Relaxed crystal structures

MnGeO2 (C2/c), relaxed in r2SCAN+U:
{"group": "C2/c", "cell": {"a": 7.799, "b": 6.665, "c": 5.656, "beta": 134.07}, "sites": [["Mn", "4e", 0, 0.6566, 0.25], ["Ge", "4e", 0, 0.1192, 0.25], ["O", "8f", 0.1929, 0.9238, 0.2936]]}

MgGeO2 (C2/c), relaxed in r2SCAN+U:
{"group": "C2/c", "cell": {"a": 7.799, "b": 6.666, "c": 5.762, "beta": 135.91}, "sites": [["Mg", "4e", 0, 0.6764, 0.25], ["Ge", "4e", 0, 0.115, 0.25], ["O", "8f", 0.1979, 0.9176, 0.3066]]}

Mn2GeO4 (Cmcm), relaxed in r2SCAN+U:
{"group": "Cmcm", "cell": {"a": 5.804, "b": 8.971, "c": 6.478}, "sites": [["Mn", "4a", 0, 0, 0], ["Mn", "4c", 0, 0.6682, 0.25], ["Ge", "4c", 0, 0.3501, 0.25], ["O", "8f", 0, 0.2368, 0.0317], ["O", "8g", 0.2335, 0.4798, 0.25]]}

MnGeO3 (R3c), relaxed in r2SCAN+U:
{"group": "R3c", "cell": {"a": 5.144, "c": 12.971}, "sites": [["Mn", "6a", 0, 0, 0.285], ["Ge", "6a", 0, 0, 0.0145], ["O", "18b", 0.0705, 0.3424, 0.0885]]}
